Relaxed surfaces of AuCu (P4/mmm)

Miller indices refer to the conventional cell with roughly a = 2.8 Å, c = 3.6 Å. A slab's termination, or an adsorbate's site, needn't be the most stable one. Unless it was free, the lattice is the bulk crystal's, which may come from another functional.

A (101) slab (4 Au and 4 Cu atoms), relaxed in r2SCAN:
8
Lattice="2.8645 0 0 0 4.5545 0 0 0 20.901" pbc="T T F"
Au 0 0.22 7.016
Cu 1.432 2.481 7.23
Cu 1.432 0.709 9.189
Au 0 2.978 9.46
Au 0 0.726 11.441
Cu 1.432 2.995 11.712
Cu 1.432 1.223 13.671
Au 0 3.484 13.885

A (101) slab with O added as an adsorbate (8 Au, 8 Cu and 1 O atoms), relaxed in r2SCAN with the first 8 atoms held:
17
Lattice="2.8645 4.5545 0 -2.8645 4.5545 0 0 0 20.901" pbc="T T F"
Au 0 0.22 5.766
Au 0 4.775 5.766
Cu -1.432 2.481 5.98
Cu 1.432 2.481 5.98
Cu -1.432 5.263 7.939
Cu 1.432 5.263 7.939
Au 0 2.978 8.21
Au 0 7.533 8.21
Au 0 0.775 10.169
Au 0 5.372 10.257
Cu -1.39 3.069 10.434
Cu 1.39 3.069 10.434
Cu -1.328 5.884 12.5
Cu 1.328 5.884 12.5
Au 0 8.175 12.511
Au 0 3.691 12.678
O 0 1.72 13.499

A (101) slab with OH added as an adsorbate (8 Au, 8 Cu, 1 H and 1 O atoms), relaxed in r2SCAN with the first 8 atoms held:
18
Lattice="2.8645 4.5545 0 -2.8645 4.5545 0 0 0 20.901" pbc="T T F"
Au 0 0.22 5.766
Au 0 4.775 5.766
Cu -1.432 2.481 5.98
Cu 1.432 2.481 5.98
Cu -1.432 5.263 7.939
Cu 1.432 5.263 7.939
Au 0 2.978 8.21
Au 0 7.533 8.21
Au 0 0.746 10.213
Au 0 5.319 10.232
Cu -1.419 3.014 10.426
Cu 1.419 3.014 10.426
Cu -1.343 5.818 12.491
Cu 1.343 5.818 12.491
Au 0 3.591 12.578
Au 0 8.036 12.552
O 0 1.248 13.79
H 0 1.52 14.713

A (101) slab with OH added as an adsorbate (8 Au, 8 Cu, 1 H and 1 O atoms), relaxed in r2SCAN with the first 8 atoms held:
18
Lattice="2.8645 4.5545 0 -2.8645 4.5545 0 0 0 20.901" pbc="T T F"
Au 0 0.22 5.766
Au 0 4.775 5.766
Cu -1.432 2.481 5.98
Cu 1.432 2.481 5.98
Cu -1.432 5.263 7.939
Cu 1.432 5.263 7.939
Au 0 2.978 8.21
Au 0 7.533 8.21
Au 0.013 0.666 10.179
Au -0.008 5.321 10.211
Cu -1.354 2.989 10.454
Cu 1.334 2.979 10.487
Cu 1.531 5.819 12.349
Cu -1.576 5.855 12.524
Au -0.002 8.003 12.534
Au 0.029 3.571 12.688
O -0.885 5.084 14.153
H -0.247 5.639 14.617
